Relaxed crystal structures

Pu2Tl3 (I4/mmm), relaxed in r2SCAN:
{"group": "I4/mmm", "cell": {"a": 3.531, "c": 22.396}, "sites": [["Pu", "4e", 0, 0, 0.3986], ["Tl", "2a", 0, 0, 0], ["Tl", "4e", 0, 0, 0.2034]]}
